Relaxed structures: Fm-3m Al(111) on Fm-3m Li2Se(111)

9 cells of Al(111) on 4 of Li2Se(111), with [1-10] along [10-1]; the film is strained by −0.2% and −0.2% in the plane and +0.3% along its normal. The learned potential PET-MAD placed the film on the substrate, for up to three pairs of terminations. DFT then relaxed up to 6 Å on each side of the interface, with the rest of the substrate held and the rest of the film rigid, and the same atoms of each slab alone.

The interface (Al54Li48Se24), relaxed in r2SCAN+rVV10:
126
Lattice="8.4201 0 0 -4.2101 7.292 0 0 0 46.08" pbc="T T F"
Li 0.002 0.001 6.612
Li 4.212 0.001 6.612
Li -2.103 3.648 6.612
Li 2.107 3.648 6.612
Se 2.106 1.215 7.285
Se 6.316 1.215 7.285
Se 0.001 4.861 7.285
Se 4.211 4.861 7.285
Li 0.004 2.435 8.182
Li 4.214 2.435 8.182
Li -2.101 6.081 8.182
Li 2.109 6.081 8.182
Li 2.104 1.214 9.874
Li 6.314 1.214 9.874
Li -0.001 4.86 9.874
Li 4.209 4.86 9.874
Se -0.003 2.43 10.745
Se 4.207 2.43 10.745
Se -2.108 6.076 10.745
Se 2.102 6.076 10.745
Li 0 0 11.587
Li 4.21 0 11.587
Li -2.105 3.646 11.587
Li 2.105 3.646 11.587
Li 0 2.431 13.306
Li 4.21 2.431 13.306
Li -2.105 6.077 13.306
Li 2.105 6.077 13.306
Se 0 0 14.165
Se 4.21 0 14.165
Se -2.105 3.646 14.165
Se 2.105 3.646 14.165
Li 2.105 1.215 15.024
Li 6.315 1.215 15.024
Li 0 4.861 15.024
Li 4.21 4.861 15.024
Li 0 0 16.743
Li 4.21 0 16.743
Li -2.105 3.646 16.743
Li 2.105 3.646 16.743
Se 2.105 1.215 17.602
Se 6.315 1.215 17.602
Se 0 4.861 17.602
Se 4.21 4.861 17.602
Li 0 2.431 18.462
Li 4.21 2.431 18.462
Li -2.105 6.077 18.462
Li 2.105 6.077 18.462
Li 2.105 1.215 20.181
Li 6.315 1.215 20.181
Li 0 4.861 20.181
Li 4.21 4.861 20.181
Se 0.011 2.439 21.047
Se 4.198 2.439 21.046
Se -2.106 6.078 21.006
Se 2.104 6.066 21.045
Li 0.003 0 21.884
Li 4.204 0 21.885
Li 2.104 3.649 21.872
Li -2.107 3.653 21.887
Li -0.02 2.424 23.634
Li 4.231 2.423 23.633
Li -2.104 6.08 23.553
Li 2.105 6.104 23.631
Se 0.003 0.003 24.431
Se 4.208 0.004 24.434
Se -2.105 3.652 24.436
Se 2.106 3.654 24.655
Li 2.109 1.1 25.323
Li 6.317 1.215 25.252
Li -0.103 4.928 25.32
Li 4.318 4.926 25.314
Al 2.121 3.679 27.3
Al 0.713 1.265 27.986
Al 3.515 1.277 28.005
Al -0.666 3.682 27.997
Al 4.903 3.686 28.003
Al -2.086 6.117 27.995
Al 0.733 6.103 27.987
Al 3.514 6.115 27.974
Al 6.319 1.264 28.112
Al 2.087 0.47 30.326
Al 0.697 2.909 30.32
Al 3.463 2.914 30.3
Al -0.703 5.32 30.322
Al 2.084 5.313 30.315
Al 4.89 5.328 30.323
Al 4.891 0.457 30.362
Al 7.71 0.461 30.368
Al 6.304 2.906 30.363
Al -0.764 2.114 32.632
Al 2.043 2.114 32.632
Al 4.85 2.114 32.632
Al -2.167 4.545 32.632
Al 0.639 4.545 32.632
Al 3.446 4.545 32.632
Al -3.571 6.975 32.632
Al -0.764 6.975 32.632
Al 2.043 6.975 32.632
Al 0.639 1.304 34.936
Al 3.446 1.304 34.936
Al 6.253 1.304 34.936
Al -0.764 3.734 34.936
Al 2.043 3.734 34.936
Al 4.85 3.734 34.936
Al -2.167 6.165 34.936
Al 0.639 6.165 34.936
Al 3.446 6.165 34.936
Al 2.044 0.489 37.236
Al 4.851 0.489 37.236
Al 7.658 0.489 37.236
Al 0.641 2.92 37.236
Al 3.448 2.92 37.236
Al 6.255 2.92 37.236
Al -0.762 5.351 37.236
Al 2.044 5.351 37.236
Al 4.851 5.351 37.236
Al -0.766 2.105 39.557
Al 2.041 2.105 39.557
Al 4.848 2.105 39.557
Al -2.169 4.535 39.557
Al 0.638 4.535 39.557
Al 3.444 4.535 39.557
Al -3.572 6.966 39.557
Al -0.766 6.966 39.557
Al 2.041 6.966 39.557

The strained slab of Fm-3m Al(111) alone (Al54), relaxed in r2SCAN+rVV10:
54
Lattice="8.4201 0 0 -4.2101 7.292 0 0 0 25.6" pbc="T T F"
Al 0.73 1.259 7.002
Al 3.537 1.259 7.002
Al 6.344 1.259 7.002
Al -0.673 3.69 7.002
Al 2.134 3.69 7.002
Al 4.94 3.69 7.002
Al -2.076 6.121 7.002
Al 0.73 6.12 7.002
Al 3.537 6.121 7.002
Al 2.123 0.455 9.351
Al 4.93 0.455 9.351
Al 7.737 0.455 9.351
Al 0.72 2.885 9.351
Al 3.527 2.885 9.351
Al 6.333 2.886 9.351
Al -0.683 5.316 9.351
Al 2.124 5.316 9.351
Al 4.93 5.316 9.351
Al -0.704 2.086 11.648
Al 2.103 2.086 11.648
Al 4.909 2.086 11.648
Al -2.107 4.517 11.648
Al 0.699 4.517 11.648
Al 3.506 4.517 11.648
Al -3.511 6.947 11.648
Al -0.704 6.947 11.648
Al 2.103 6.947 11.648
Al 0.699 1.276 13.952
Al 3.506 1.276 13.952
Al 6.313 1.276 13.952
Al -0.704 3.706 13.952
Al 2.103 3.706 13.952
Al 4.909 3.706 13.952
Al -2.107 6.137 13.952
Al 0.699 6.137 13.952
Al 3.506 6.137 13.952
Al 2.104 0.461 16.252
Al 4.911 0.461 16.252
Al 7.718 0.461 16.252
Al 0.701 2.892 16.252
Al 3.508 2.892 16.252
Al 6.314 2.892 16.252
Al -0.702 5.323 16.252
Al 2.104 5.323 16.252
Al 4.911 5.323 16.252
Al -0.706 2.077 18.573
Al 2.101 2.077 18.573
Al 4.908 2.077 18.573
Al -2.109 4.507 18.573
Al 0.698 4.507 18.573
Al 3.504 4.507 18.573
Al -3.513 6.938 18.573
Al -0.706 6.938 18.573
Al 2.101 6.938 18.573
